Relaxed crystal structures

NpFe4Al8 (I4/mmm), relaxed in r2SCAN:
{"group": "I4/mmm", "cell": {"a": 8.779, "c": 4.956}, "sites": [["Np", "2a", 0, 0, 0], ["Fe", "8f", 0.25, 0.25, 0.25], ["Al", "8i", 0.3436, 0, 0], ["Al", "8j", 0.2806, 0.5, 0]]}

Hf4Fe4Ge7 (I4/mmm), relaxed in r2SCAN:
{"group": "I4/mmm", "cell": {"a": 13.399, "c": 5.129}, "sites": [["Hf", "8h", 0.3635, 0.3635, 0], ["Hf", "8i", 0.1934, 0, 0], ["Fe", "16k", 0.1489, 0.6489, 0.25], ["Ge", "4e", 0, 0, 0.2498], ["Ge", "8h", 0.2043, 0.2043, 0], ["Ge", "8i", 0.4066, 0, 0], ["Ge", "8j", 0.2138, 0.5, 0]]}

Zr4Fe4Ge7 (I4/mmm), relaxed in r2SCAN:
{"group": "I4/mmm", "cell": {"a": 13.491, "c": 5.179}, "sites": [["Zr", "8h", 0.3633, 0.3633, 0], ["Zr", "8i", 0.1943, 0, 0], ["Fe", "16k", 0.1483, 0.6483, 0.25], ["Ge", "4e", 0, 0, 0.2496], ["Ge", "8h", 0.2055, 0.2055, 0], ["Ge", "8i", 0.4069, 0, 0], ["Ge", "8j", 0.2128, 0.5, 0]]}
